Relaxed structures from a DFT study of these cases:
- the reaction O-H* + Ru(EtCp)2 → O-Ru(EtCp)* + EtCpH (Ru(EtCp)2 = bis(ethylcyclopentadienyl)ruthenium) at a full inhibitor layer of (dimethylamino)trimethylsilane (bound by SiMe3(NMe2) + H* → SiC3H9* + C2H7N; 2.8 per nm²), less one molecule per cell, on amorphous SiO2 with 4.1 OH per nm²
- bis(ethylcyclopentadienyl)ruthenium adsorbed on a full inhibitor layer of (dimethylamino)trimethylsilane (bound by SiMe3(NMe2) + H* → SiC3H9* + C2H7N; 2.8 per nm²), less one molecule per cell, on amorphous SiO2 with 4.1 OH per nm²
- the reaction O-[C3H9Si]* + Ru(EtCp)2 → O-Ru(EtCp)* + [C3H9Si]EtCp (Ru(EtCp)2 = bis(ethylcyclopentadienyl)ruthenium) at a full inhibitor layer of (dimethylamino)trimethylsilane (bound by SiMe3(NMe2) + H* → SiC3H9* + C2H7N; 2.8 per nm²), less one molecule per cell, on amorphous SiO2 with 4.1 OH per nm²
- bis(ethylcyclopentadienyl)ruthenium adsorbed on a full inhibitor layer of (dimethylamino)trimethylsilane (bound by SiMe3(NMe2) + H* → SiC3H9* + C2H7N; 2.8 per nm²) on amorphous SiO2 with 4.1 OH per nm²
- the reaction O-[C3H9Si]* + Ru(EtCp)2 → O-Ru(EtCp)* + [C3H9Si]EtCp (Ru(EtCp)2 = bis(ethylcyclopentadienyl)ruthenium) at a full inhibitor layer of (dimethylamino)trimethylsilane (bound by SiMe3(NMe2) + H* → SiC3H9* + C2H7N; 2.8 per nm²) on amorphous SiO2 with 4.1 OH per nm²
- the reaction O-H* + Ru(EtCp)2 → O-Ru(EtCp)* + EtCpH (Ru(EtCp)2 = bis(ethylcyclopentadienyl)ruthenium) at a full inhibitor layer of (dimethylamino)trimethylsilane (bound by SiMe3(NMe2) + H* → SiC3H9* + C2H7N; 2.8 per nm²) on amorphous SiO2 with 4.1 OH per nm²

They can include metastable forms and reference structures, such as a clean host or a free molecule. Learned potentials proposed many of the starting structures, and made any amorphous part.

A slab (C9H36O60Si32), relaxed in r2SCAN+rVV10 with the first 34 atoms held:
137
Lattice="12.0481 0 0 -0.1842 12.0409 0 0 0 27.5" pbc="T T F"
H 6.495 8.504 6
H 1.397 2.37 6.221
H 5.891 4.253 6.189
H 11.44 11.547 6.235
O 0.269 11.591 6.618
O 0.771 2.226 6.933
O 8.161 3.645 7.092
H 10.633 4.226 7.212
Si 6.606 3.958 7.436
Si 6.571 8.685 7.449
Si 0.771 0.764 7.654
O 7.192 10.182 7.743
H 2.94 4.14 7.884
Si 9.444 3.98 8.027
O 5.941 2.668 8.148
O 7.549 7.546 8.092
O 5.076 8.57 8.086
O 2.237 0.405 8.21
O 6.488 5.182 8.481
O 9.145 0.083 8.704
O 11.695 0.874 8.784
O 9.067 5.368 8.81
O 3.884 10.753 8.875
O 9.703 2.679 8.951
Si 7.654 6.183 8.968
Si 7.948 10.878 9
Si 3.326 0.06 9.347
Si 10.2 1.178 9.301
Si 4.285 9.267 9.312
O 8.806 9.659 9.647
O 2.968 8.441 9.835
O 6.863 11.426 10.101
O 5.329 9.28 10.562
O 2.308 11.819 10.685
Si 3.024 4.303 9.328
O 3.055 5.898 9.45
O 4.474 1.159 9.662
Si 5.363 2.511 9.658
O 4.383 3.737 9.996
O 1.804 3.62 10.152
O 7.311 6.461 10.519
Si 2.867 7.019 10.568
O 6.563 2.629 10.756
O 10.329 1.072 10.904
O 1.416 6.767 11.249
Si 9.2 9.483 11.219
O 10.674 10.035 11.513
O 11.748 3.241 11.554
O 4.138 7.038 11.587
Si 1.318 3.32 11.67
O 9.018 7.966 11.724
Si 7.098 11.476 11.715
O 9.065 3.163 11.813
Si 10.48 2.322 11.921
Si 4.976 8.405 11.925
Si 7.595 2.442 11.982
Si 7.671 7.092 11.958
Si 1.993 0.29 12.131
O 7.915 0.868 12.08
O 8.172 10.357 12.093
O 1.985 1.927 12.201
O 0.299 11.847 12.372
O 6.414 7.97 12.52
O 1.703 4.581 12.646
Si 1.178 6.134 12.728
O 5.861 11.27 12.735
Si 11.367 10.657 12.837
O 3.99 9.258 12.877
O 7.979 5.949 13.039
O 11.714 6.145 13.314
O 2.729 11.612 13.257
O 10.707 1.848 13.434
O 7.061 2.882 13.446
O 0.177 9.417 13.425
H 9.386 3.843 13.605
O 1.927 7.23 13.681
O 10.284 11.324 13.861
Si 3.355 10.282 13.959
Si 1.123 8.491 14.365
Si 5.918 11.354 14.383
Si 10.192 0.761 14.527
O 9.4 4.251 14.48
Si 8.616 5.687 14.502
H 4.155 3.418 14.653
O 6.096 0.869 14.799
Si 7.25 1.996 14.821
O 8.661 1.195 14.869
H 5.016 4.937 14.946
Si 11.307 6.484 14.884
O 9.725 6.825 14.851
O 2.271 9.501 14.887
O 4.523 10.761 14.948
H 2.025 1.467 15.018
H 0.969 2.887 15.031
O 7.152 10.546 14.992
C 4.439 4.14 15.423
O 0.113 7.774 15.412
C 1.478 2.157 15.666
H 11.167 4.458 15.663
O 7.518 5.657 15.675
H 9.643 9.081 15.665
H 3.519 4.587 15.809
O 11.007 0.86 15.889
O 11.686 5.248 15.86
H 7.362 4.743 15.968
O 6.936 2.941 16.097
H 6.591 7.76 16.243
H 2.216 2.705 16.252
Si 7.545 10.036 16.538
C 9.355 9.636 16.555
H 9.964 10.541 16.604
H 1.119 11.052 16.628
H 4.377 1.093 16.807
Si 0.292 1.264 16.784
Si 5.437 3.357 16.784
C 6.462 8.584 16.945
H 5.411 8.883 16.936
H 9.603 9.018 17.423
C 0.847 11.731 17.439
H 7.912 0.296 17.479
C 4.611 1.87 17.535
C 7.179 11.425 17.727
H 6.113 11.657 17.739
H 11.382 3.312 17.819
H 6.19 5.52 17.777
H 6.693 8.2 17.943
H 3.678 2.189 18.007
H 1.757 11.938 18.009
C 5.816 4.564 18.145
H 0.152 11.206 18.097
C 11.762 2.352 18.176
H 5.237 1.439 18.319
H 10.966 1.861 18.74
H 4.902 4.761 18.712
H 7.462 11.133 18.742
H 6.55 4.152 18.841
H 0.531 2.563 18.87

A slab (C23H54O60RuSi32), relaxed in r2SCAN+rVV10 with the first 34 atoms held:
170
Lattice="12.0481 0 0 -0.1842 12.0409 0 0 0 30" pbc="T T F"
H 6.495 8.504 6
H 1.397 2.37 6.221
H 5.891 4.253 6.189
H 11.44 11.547 6.236
O 0.269 11.591 6.618
O 0.771 2.226 6.933
O 8.161 3.645 7.092
H 10.633 4.226 7.212
Si 6.606 3.958 7.436
Si 6.571 8.685 7.449
Si 0.771 0.764 7.654
O 7.192 10.182 7.744
H 2.94 4.14 7.884
Si 9.444 3.98 8.027
O 5.941 2.668 8.148
O 7.549 7.546 8.092
O 5.076 8.57 8.086
O 2.237 0.405 8.21
O 6.488 5.182 8.481
O 9.145 0.083 8.704
O 11.695 0.874 8.784
O 9.067 5.368 8.81
O 3.884 10.753 8.875
O 9.703 2.679 8.951
Si 7.654 6.183 8.968
Si 7.948 10.878 9.001
Si 3.326 0.06 9.346
Si 10.2 1.178 9.301
Si 4.285 9.267 9.312
O 8.806 9.659 9.647
O 2.968 8.441 9.835
O 6.863 11.426 10.101
O 5.329 9.28 10.562
O 2.308 11.819 10.685
Si 3.004 4.308 9.329
O 2.999 5.901 9.478
O 4.466 1.165 9.661
Si 5.35 2.52 9.655
O 4.369 3.748 9.986
O 1.787 3.61 10.143
O 7.305 6.479 10.506
Si 2.841 7.029 10.594
O 6.534 2.634 10.761
O 10.341 1.104 10.907
Si 9.196 9.502 11.223
O 1.401 6.787 11.316
O 10.658 10.083 11.529
O 11.748 3.272 11.577
O 4.13 7.04 11.594
O 9.042 3.189 11.713
Si 1.316 3.324 11.667
O 9.033 7.983 11.719
Si 7.101 11.498 11.714
Si 10.447 2.38 11.917
Si 7.707 7.075 11.944
Si 5.001 8.389 11.922
Si 7.604 2.475 11.959
Si 1.999 0.3 12.122
O 7.907 0.891 12.083
O 8.167 10.373 12.101
O 2.005 1.935 12.188
O 0.298 11.89 12.377
O 6.434 7.931 12.52
O 1.738 4.573 12.648
O 5.867 11.28 12.743
Si 1.176 6.107 12.786
Si 11.377 10.694 12.841
O 8.087 5.888 12.946
O 4.036 9.251 12.894
O 2.73 11.6 13.24
O 10.677 1.863 13.418
O 7.077 2.911 13.43
O 0.227 9.45 13.37
O 11.759 6.05 13.473
O 1.932 7.212 13.734
Si 3.369 10.281 13.945
O 10.342 11.348 13.934
Si 1.12 8.509 14.339
H 4.334 3.149 14.388
Si 8.649 5.656 14.442
Si 5.908 11.386 14.384
Si 10.192 0.811 14.535
H 1.434 1.478 14.48
O 9.393 4.208 14.566
H 4.865 4.808 14.689
O 6.098 0.903 14.787
Si 7.265 2.028 14.792
O 9.704 6.84 14.835
O 8.652 1.191 14.9
O 2.298 9.482 14.873
Si 11.293 6.488 15.016
O 7.117 10.569 15.047
O 4.51 10.798 14.953
C 4.389 3.935 15.146
H 10.162 4.206 15.165
H 3.363 4.2 15.403
O 0.067 7.875 15.392
C 1.57 1.823 15.502
H 1.296 2.884 15.502
O 7.387 5.689 15.459
H 2.628 1.729 15.741
H 7.264 4.805 15.835
O 10.987 1.015 15.916
H 2.151 6.017 15.983
O 6.904 2.973 16.067
O 11.52 5.347 16.107
H 0.286 10.53 16.075
H 9.839 9.695 16.152
H 7.161 7.702 16.41
Si 0.424 0.904 16.629
Si 5.363 3.381 16.629
Si 7.437 10.17 16.631
H 5.64 8.503 16.801
H 4.48 1.064 16.881
C 9.269 10.258 16.895
C 0.636 11.147 16.901
H 9.599 11.296 16.857
C 6.716 8.503 17
H 1.708 10.976 17.021
H 9.335 5.379 17.088
C 2.083 6.012 17.06
H 10.097 7.915 17.281
H 6 5.663 17.437
C 4.593 1.939 17.521
H 10.022 2.818 17.475
H 2.037 3.819 17.537
H 2.013 8.183 17.529
H 7.153 0.398 17.552
H 5.562 11.38 17.73
H 0.125 10.793 17.801
C 6.652 11.418 17.775
H 3.603 2.224 17.886
C 5.607 4.746 17.876
C 1.99 4.838 17.884
C 1.995 7.159 17.869
H 9.516 9.88 17.89
H 8.389 3.225 17.971
C 10.227 7.132 18.009
C 9.409 5.871 18.052
Ru 0.113 5.958 18.104
H 6.858 8.259 18.058
C 0.382 1.699 18.311
H 0.16 2.766 18.262
C 9.343 2.839 18.328
H 4.645 4.986 18.335
H 5.195 1.653 18.386
H 8.378 6.047 18.406
H 9.182 1.808 18.65
H 6.282 4.425 18.676
H 1.363 1.569 18.782
H 6.948 11.196 18.805
H 11.69 1.219 18.955
C 10.243 5.087 19.036
C 1.849 5.262 19.236
C 1.822 6.701 19.214
C 10.899 7.297 19.23
C 9.89 3.696 19.46
H 11.353 8.204 19.604
H 10.756 3.223 19.931
C 10.926 6.009 19.864
H 3.687 3.33 20.029
H 1.718 7.327 20.089
H 9.126 3.771 20.249
H 1.201 3.53 20.283
C 1.842 4.397 20.454
C 3.251 3.932 20.827
H 11.379 5.784 20.82
H 3.913 4.783 20.999
H 1.41 4.956 21.289
H 3.228 3.327 21.735

A slab (C16H44O60RuSi32), relaxed in r2SCAN+rVV10 with the first 34 atoms held:
153
Lattice="12.0481 0 0 -0.1842 12.0409 0 0 0 30" pbc="T T F"
H 6.495 8.504 6
H 1.397 2.37 6.221
H 5.891 4.253 6.189
H 11.44 11.547 6.235
O 0.269 11.591 6.618
O 0.771 2.226 6.933
O 8.161 3.645 7.092
H 10.633 4.226 7.212
Si 6.606 3.958 7.436
Si 6.571 8.685 7.449
Si 0.771 0.764 7.654
O 7.192 10.182 7.744
H 2.94 4.14 7.884
Si 9.444 3.98 8.027
O 5.941 2.668 8.148
O 7.549 7.546 8.092
O 5.076 8.57 8.086
O 2.237 0.405 8.21
O 6.488 5.182 8.481
O 9.145 0.083 8.704
O 11.695 0.874 8.784
O 9.067 5.368 8.81
O 3.884 10.753 8.875
O 9.703 2.679 8.951
Si 7.654 6.183 8.968
Si 7.948 10.878 9.001
Si 3.326 0.06 9.346
Si 10.2 1.178 9.301
Si 4.285 9.267 9.312
O 8.806 9.659 9.647
O 2.968 8.441 9.835
O 6.863 11.426 10.101
O 5.329 9.28 10.562
O 2.308 11.819 10.685
Si 3.013 4.305 9.327
O 3.04 5.9 9.458
O 4.469 1.161 9.659
Si 5.355 2.514 9.656
O 4.369 3.737 9.992
O 1.786 3.626 10.143
O 7.322 6.463 10.519
Si 2.863 7.023 10.574
O 6.542 2.628 10.756
O 10.347 1.096 10.908
Si 9.194 9.488 11.22
O 1.413 6.78 11.267
O 10.666 10.061 11.498
O 11.738 3.279 11.569
O 4.133 7.041 11.594
O 9.036 3.188 11.74
Si 1.311 3.333 11.665
O 9.027 7.973 11.733
Si 7.104 11.494 11.715
Si 10.445 2.373 11.903
Si 4.992 8.398 11.925
Si 7.59 2.463 11.973
Si 7.695 7.072 11.965
Si 1.999 0.307 12.125
O 7.925 0.885 12.072
O 8.165 10.362 12.093
O 1.984 1.941 12.19
O 0.306 11.87 12.377
O 6.424 7.941 12.522
O 1.728 4.588 12.64
Si 1.183 6.128 12.739
O 5.867 11.292 12.74
Si 11.354 10.691 12.817
O 4.011 9.26 12.883
O 8.04 5.913 13.017
O 2.748 11.634 13.243
O 11.724 6.091 13.342
O 10.661 1.925 13.438
O 7.03 2.883 13.431
O 0.157 9.439 13.406
O 1.904 7.25 13.693
O 10.271 11.37 13.83
Si 3.376 10.305 13.943
H 10.006 3.79 14.176
Si 1.123 8.54 14.337
Si 5.926 11.377 14.387
Si 10.173 0.798 14.511
Si 8.612 5.609 14.503
H 4.163 3.494 14.719
O 9.255 4.128 14.67
O 6.095 0.885 14.814
Si 7.246 2.025 14.814
O 8.642 1.196 14.87
H 1.913 1.546 14.914
Si 11.323 6.43 14.911
O 9.741 6.73 14.858
O 2.269 9.542 14.865
O 4.531 10.775 14.949
O 7.155 10.555 14.993
H 0.983 3.048 15.138
H 4.948 5.03 15.103
O 0.082 7.847 15.398
C 4.407 4.183 15.532
O 7.43 5.677 15.595
H 9.591 8.972 15.642
C 1.465 2.213 15.654
O 11.006 0.875 15.863
H 3.46 4.556 15.933
H 7.315 4.802 15.998
O 11.89 5.426 16.002
O 6.917 2.951 16.101
H 2.28 2.635 16.242
H 6.562 7.773 16.273
C 9.351 9.573 16.518
Si 7.556 10.036 16.53
H 9.995 10.456 16.513
H 1.112 11.137 16.712
H 4.369 1.102 16.836
Si 0.261 1.347 16.764
Si 5.449 3.355 16.834
H 5.393 8.94 16.917
C 6.436 8.614 16.956
Ru 1.003 6.73 17.089
H 3.838 6.525 17.302
H 9.602 8.978 17.402
H 8.036 0.279 17.473
C 0.805 11.835 17.496
C 4.617 1.865 17.575
H 11.414 3.462 17.634
H 2.753 8.954 17.673
C 7.255 11.438 17.722
H 6.203 11.727 17.723
H 6.287 5.473 17.872
C 2.95 6.732 17.882
H 6.637 8.25 17.968
H 1.872 0.017 18.102
H 3.688 2.182 18.059
C 11.708 2.509 18.083
C 2.385 8.028 18.089
H 0.078 11.325 18.133
C 5.908 4.511 18.221
H 5.245 1.416 18.347
H 10.368 6.111 18.49
H 10.857 2.098 18.631
H 2.299 4.696 18.61
C 2.132 5.763 18.567
H 7.514 11.134 18.74
H 0.458 2.707 18.804
H 6.675 4.053 18.852
H 5.038 4.707 18.852
C 1.193 7.865 18.85
H 0.51 8.656 19.123
C 1.026 6.459 19.158
C 10.571 6.358 19.535
H 10.488 7.44 19.648
H -0.053 4.77 19.831
C 11.954 5.855 19.943
H 9.799 5.899 20.152
H 0.077 6.069 21.006

A slab (C9H36O60Si32), relaxed in r2SCAN+rVV10 with the first 34 atoms held:
137
Lattice="12.0481 0 0 -0.1842 12.0409 0 0 0 27.5" pbc="T T F"
H 6.495 8.504 6
H 1.397 2.37 6.221
H 5.891 4.253 6.189
H 11.44 11.547 6.235
O 0.269 11.591 6.618
O 0.771 2.226 6.933
O 8.161 3.645 7.092
H 10.633 4.226 7.212
Si 6.606 3.958 7.436
Si 6.571 8.685 7.449
Si 0.771 0.764 7.654
O 7.192 10.182 7.743
H 2.94 4.14 7.884
Si 9.444 3.98 8.027
O 5.941 2.668 8.148
O 7.549 7.546 8.092
O 5.076 8.57 8.086
O 2.237 0.405 8.21
O 6.488 5.182 8.481
O 9.145 0.083 8.704
O 11.695 0.874 8.784
O 9.067 5.368 8.81
O 3.884 10.753 8.875
O 9.703 2.679 8.951
Si 7.654 6.183 8.968
Si 7.948 10.878 9
Si 3.326 0.06 9.347
Si 10.2 1.178 9.301
Si 4.285 9.267 9.312
O 8.806 9.659 9.647
O 2.968 8.441 9.835
O 6.863 11.426 10.101
O 5.329 9.28 10.562
O 2.308 11.819 10.685
Si 3.018 4.3 9.331
O 3.028 5.895 9.468
O 4.473 1.162 9.663
Si 5.365 2.513 9.663
O 4.383 3.741 9.993
O 1.804 3.606 10.155
O 7.302 6.464 10.516
Si 2.857 7.024 10.58
O 6.554 2.631 10.774
O 10.334 1.081 10.904
Si 9.205 9.476 11.213
O 1.416 6.785 11.286
O 10.691 10.011 11.476
O 11.749 3.251 11.574
O 4.137 7.041 11.59
Si 1.321 3.321 11.678
O 9.014 7.962 11.724
Si 7.109 11.476 11.712
O 9.064 3.17 11.815
Si 10.475 2.33 11.925
Si 4.975 8.407 11.925
Si 7.599 2.444 11.997
Si 7.668 7.088 11.954
Si 1.997 0.295 12.132
O 7.923 0.868 12.079
O 8.184 10.358 12.088
O 1.985 1.929 12.215
O 0.301 11.848 12.355
O 6.412 7.965 12.527
O 1.72 4.582 12.648
O 5.868 11.261 12.727
Si 1.192 6.13 12.761
Si 11.388 10.635 12.795
O 3.989 9.259 12.881
O 7.983 5.934 13.024
O 2.734 11.621 13.258
O 10.698 1.838 13.436
O 11.736 6.115 13.372
O 0.226 9.405 13.362
O 7.098 2.866 13.475
O 1.94 7.222 13.72
H 9.348 3.849 13.769
O 10.28 11.274 13.806
Si 3.358 10.292 13.959
Si 1.138 8.508 14.359
Si 5.923 11.359 14.371
Si 10.216 0.701 14.496
Si 8.574 5.756 14.52
O 9.296 4.298 14.621
O 6.118 0.864 14.794
Si 7.297 1.97 14.848
O 9.718 6.878 14.82
O 8.699 1.136 14.879
H 4.207 3.58 14.91
Si 11.297 6.532 14.912
O 2.276 9.519 14.895
O 4.535 10.76 14.944
H 0.729 3.114 14.979
H 5.192 5.044 15.026
O 7.153 10.54 14.987
H 1.924 1.888 15.403
O 0.095 7.84 15.403
C 4.628 4.313 15.605
O 7.437 5.855 15.654
O 11.118 0.71 15.812
C 1.193 2.589 15.817
H 9.563 8.973 15.793
H 11.11 4.579 15.906
O 11.64 5.379 15.988
H 7.207 6.72 16.006
H 6.033 8.128 15.991
H 3.785 4.828 16.076
O 7.06 2.858 16.153
H 1.736 3.334 16.402
C 9.273 9.597 16.637
Si 7.485 10.066 16.551
H 9.908 10.486 16.63
Si 11.991 1.668 16.844
H 4.409 1.31 16.85
Si 5.679 3.457 16.885
C 6.312 8.647 16.914
H 10.024 3.188 17.036
H 5.373 9.03 17.322
H 7.93 0.298 17.517
H 1.297 11.9 17.517
C 4.668 2.058 17.602
H 6.708 7.931 17.64
H 9.489 9.042 17.554
C 10.771 2.775 17.721
C 7.121 11.466 17.72
H 6.076 11.776 17.656
C 0.79 0.526 18.039
H 3.733 2.466 17.999
H 6.951 5.287 17.981
H 11.256 3.604 18.241
C 6.24 4.528 18.299
H 5.182 1.559 18.426
H 10.216 2.193 18.462
H -0.12 11.948 18.573
H 1.366 1.083 18.782
H 5.388 5.021 18.774
H 7.309 11.153 18.752
H 6.725 3.909 19.058

A slab (C9H36O60Si32), relaxed in r2SCAN+rVV10 with the first 34 atoms held:
137
Lattice="12.0481 0 0 -0.1842 12.0409 0 0 0 27.5" pbc="T T F"
H 6.495 8.504 6
H 1.397 2.37 6.221
H 5.891 4.253 6.189
H 11.44 11.547 6.235
O 0.269 11.591 6.618
O 0.771 2.226 6.933
O 8.161 3.645 7.092
H 10.633 4.226 7.212
Si 6.606 3.958 7.436
Si 6.571 8.685 7.449
Si 0.771 0.764 7.654
O 7.192 10.182 7.743
H 2.94 4.14 7.884
Si 9.444 3.98 8.027
O 5.941 2.668 8.148
O 7.549 7.546 8.092
O 5.076 8.57 8.086
O 2.237 0.405 8.21
O 6.488 5.182 8.481
O 9.145 0.083 8.704
O 11.695 0.874 8.784
O 9.067 5.368 8.81
O 3.884 10.753 8.875
O 9.703 2.679 8.951
Si 7.654 6.183 8.968
Si 7.948 10.878 9
Si 3.326 0.06 9.347
Si 10.2 1.178 9.301
Si 4.285 9.267 9.312
O 8.806 9.659 9.647
O 2.968 8.441 9.835
O 6.863 11.426 10.101
O 5.329 9.28 10.562
O 2.308 11.819 10.685
Si 3.017 4.301 9.331
O 3.028 5.896 9.467
O 4.473 1.162 9.662
Si 5.364 2.514 9.662
O 4.382 3.742 9.992
O 1.803 3.608 10.157
O 7.301 6.464 10.515
Si 2.859 7.024 10.581
O 6.555 2.631 10.773
O 10.335 1.082 10.904
Si 9.207 9.476 11.213
O 1.419 6.783 11.291
O 10.693 10.009 11.476
O 11.75 3.251 11.576
O 4.139 7.041 11.589
Si 1.322 3.321 11.68
O 9.016 7.962 11.721
Si 7.11 11.476 11.711
O 9.065 3.17 11.811
Si 10.476 2.331 11.926
Si 4.977 8.408 11.925
Si 7.6 2.444 11.993
Si 7.669 7.088 11.952
Si 1.996 0.294 12.132
O 7.922 0.868 12.078
O 8.187 10.359 12.087
O 1.986 1.928 12.214
O 0.301 11.847 12.357
O 6.414 7.966 12.526
O 1.724 4.58 12.652
O 5.87 11.259 12.726
Si 1.196 6.128 12.766
Si 11.387 10.634 12.797
O 3.99 9.258 12.881
O 7.985 5.935 13.022
O 2.734 11.62 13.257
O 10.695 1.839 13.437
O 11.738 6.115 13.374
O 0.225 9.405 13.367
O 7.099 2.869 13.471
O 1.944 7.22 13.726
H 9.337 3.847 13.777
O 10.274 11.276 13.803
Si 3.358 10.292 13.96
Si 1.139 8.506 14.362
Si 5.923 11.358 14.37
Si 10.213 0.701 14.496
Si 8.573 5.762 14.52
O 9.293 4.303 14.627
O 6.12 0.864 14.788
Si 7.294 1.976 14.845
H 4.195 3.616 14.848
O 9.718 6.882 14.818
O 8.697 1.142 14.885
Si 11.297 6.532 14.914
O 2.276 9.52 14.896
O 4.534 10.762 14.944
H 0.725 3.096 14.964
H 5.198 5.067 14.973
O 7.149 10.536 14.99
H 1.927 1.872 15.378
O 0.096 7.839 15.406
C 4.62 4.344 15.546
O 7.433 5.869 15.65
O 11.119 0.7 15.81
C 1.198 2.573 15.798
H 9.553 8.987 15.823
H 11.103 4.579 15.907
H 3.779 4.872 16.007
O 11.635 5.377 15.99
H 7.18 6.738 15.973
H 6.001 8.136 15.98
O 7.041 2.872 16.142
H 1.746 3.319 16.376
Si 7.459 10.063 16.559
C 9.25 9.612 16.663
H 9.876 10.508 16.655
H 4.387 1.327 16.789
Si 12.007 1.65 16.836
Si 5.646 3.48 16.844
C 6.298 8.631 16.911
H 10.044 3.168 17.055
H 5.366 8.996 17.35
H 7.841 0.31 17.5
C 4.627 2.079 17.545
H 1.3 11.86 17.473
H 6.713 7.9 17.61
H 9.466 9.063 17.584
C 10.798 2.753 17.732
C 7.059 11.462 17.717
H 6.005 11.74 17.652
H 3.682 2.481 17.923
C 0.822 0.5 18.012
H 6.903 5.306 17.964
H 11.284 3.582 18.251
C 6.177 4.554 18.268
H 5.13 1.585 18.379
H 10.251 2.167 18.475
H -0.079 11.938 18.574
H 1.431 1.052 18.732
H 5.317 5.057 18.715
H 7.258 11.169 18.752
H 6.636 3.936 19.045

A slab (C23H54O60RuSi32), relaxed in r2SCAN+rVV10 with the first 34 atoms held:
170
Lattice="12.0481 0 0 -0.1842 12.0409 0 0 0 30" pbc="T T F"
H 6.495 8.504 6
H 1.397 2.37 6.221
H 5.891 4.253 6.189
H 11.44 11.547 6.236
O 0.269 11.591 6.618
O 0.771 2.226 6.933
O 8.161 3.645 7.092
H 10.633 4.226 7.212
Si 6.606 3.958 7.436
Si 6.571 8.685 7.449
Si 0.771 0.764 7.654
O 7.192 10.182 7.744
H 2.94 4.14 7.884
Si 9.444 3.98 8.027
O 5.941 2.668 8.148
O 7.549 7.546 8.092
O 5.076 8.57 8.086
O 2.237 0.405 8.21
O 6.488 5.182 8.481
O 9.145 0.083 8.704
O 11.695 0.874 8.784
O 9.067 5.368 8.81
O 3.884 10.753 8.875
O 9.703 2.679 8.951
Si 7.654 6.183 8.968
Si 7.948 10.878 9.001
Si 3.326 0.06 9.346
Si 10.2 1.178 9.301
Si 4.285 9.267 9.312
O 8.806 9.659 9.647
O 2.968 8.441 9.835
O 6.863 11.426 10.101
O 5.329 9.28 10.562
O 2.308 11.819 10.685
Si 3.015 4.299 9.329
O 3.038 5.891 9.497
O 4.484 1.153 9.666
Si 5.374 2.509 9.677
O 4.37 3.725 9.997
O 1.767 3.617 10.111
O 7.257 6.486 10.496
Si 2.842 7.034 10.588
O 6.539 2.632 10.829
O 10.304 1.066 10.904
Si 9.202 9.451 11.206
O 1.381 6.837 11.263
O 10.683 9.989 11.441
O 11.709 3.235 11.544
Si 1.275 3.34 11.632
O 4.101 7.068 11.627
O 8.995 7.936 11.715
Si 7.105 11.43 11.73
O 9.058 3.113 11.911
Si 7.626 7.092 11.936
Si 4.947 8.435 11.933
Si 10.483 2.272 11.971
Si 1.945 0.344 12.083
O 7.906 0.822 12.068
Si 7.585 2.39 12.055
O 8.196 10.326 12.102
O 1.978 1.969 12.166
O 0.242 11.913 12.197
O 6.386 7.983 12.529
O 1.664 4.619 12.577
Si 1.123 6.149 12.715
Si 11.439 10.648 12.705
O 5.933 11.176 12.829
O 3.957 9.318 12.865
O 7.888 5.895 12.97
O 0.4 9.446 13.122
O 11.646 6.169 13.279
O 2.608 11.658 13.253
O 10.808 1.777 13.457
O 7.11 2.715 13.575
H 9.356 3.841 13.675
O 1.886 7.185 13.728
O 10.448 11.222 13.846
Si 3.27 10.344 13.921
Si 1.11 8.535 14.246
Si 8.516 5.703 14.448
O 9.371 4.325 14.513
Si 5.9 11.199 14.481
Si 10.443 0.656 14.609
H 0.391 3.122 14.622
O 9.578 6.912 14.742
O 8.849 0.97 14.833
Si 11.173 6.633 14.793
H 5.316 7.42 14.823
Si 7.47 1.797 14.91
H 1.904 2.291 14.935
O 2.231 9.515 14.87
O 4.377 10.89 14.928
O 6.331 0.651 14.992
H 1.812 4.038 15.148
H 5.242 4.455 15.136
O -0.072 7.997 15.209
O 6.78 10.071 15.24
C 1.261 3.106 15.278
H 4.221 3.069 15.512
O 7.375 5.65 15.58
H 6.73 6.36 15.635
H 9.905 9.735 15.575
H 4.019 8.223 15.675
C 5.022 7.818 15.8
H 1.666 11.998 15.818
O 11.283 0.771 15.933
C 4.782 3.898 15.952
H 11.117 4.75 15.962
O 11.584 5.594 15.952
O 7.354 2.672 16.244
H 4.056 4.548 16.444
H 4.926 6.978 16.497
Si 6.207 9.098 16.491
H 10.341 3.197 16.552
C 9.954 9.962 16.626
H 8.358 7.795 16.753
H 8.569 11.706 16.835
C 1.429 12.009 16.872
Si 0.754 2.865 17.059
Si 6.058 3.219 17.133
C 9.207 10.977 17.313
H 4.842 1.06 17.365
C 10.972 3.106 17.44
C 7.561 8.186 17.381
H 11.4 8.466 17.434
H 1.738 9.884 17.403
H 4.429 10.59 17.442
C 10.723 9.285 17.613
Ru 11.327 11.357 17.605
C 1.478 1.223 17.693
H 1.475 5.148 17.691
C 1.443 10.882 17.691
C 5.353 10.128 17.788
H 10.605 2.208 17.931
H 7.089 7.341 17.89
H 2.511 1.531 17.955
C 5.286 1.785 18.049
H 7.428 5.107 17.961
H 10.798 3.966 18.093
C 1.651 4.155 18.112
H 8.013 8.812 18.149
H 6.017 10.921 18.143
H 2.73 3.988 18.15
C 6.722 4.406 18.403
H 8.314 1.283 18.576
H 5.118 9.493 18.648
H 6.008 1.262 18.679
H 4.495 2.155 18.71
C 9.465 10.916 18.711
C 0.788 0.63 18.904
H 5.914 4.972 18.877
C 10.425 9.867 18.885
C 0.933 11.292 18.97
H 1.282 4.168 19.141
H 7.24 3.852 19.19
C 8.72 1.089 19.571
H 9.657 1.637 19.652
H 10.826 9.552 19.837
H 0.862 10.662 19.844
C 8.762 11.644 19.812
H 11.936 2.32 19.863
H 7.795 11.145 19.963
C 0.432 1.411 20.131
H 8.022 1.497 20.305
H 2.365 2.386 20.355
H 9.32 11.499 20.742
H 11.802 0.817 20.753
C 1.674 1.785 20.948
H 2.207 0.889 21.272
H 1.405 2.362 21.835
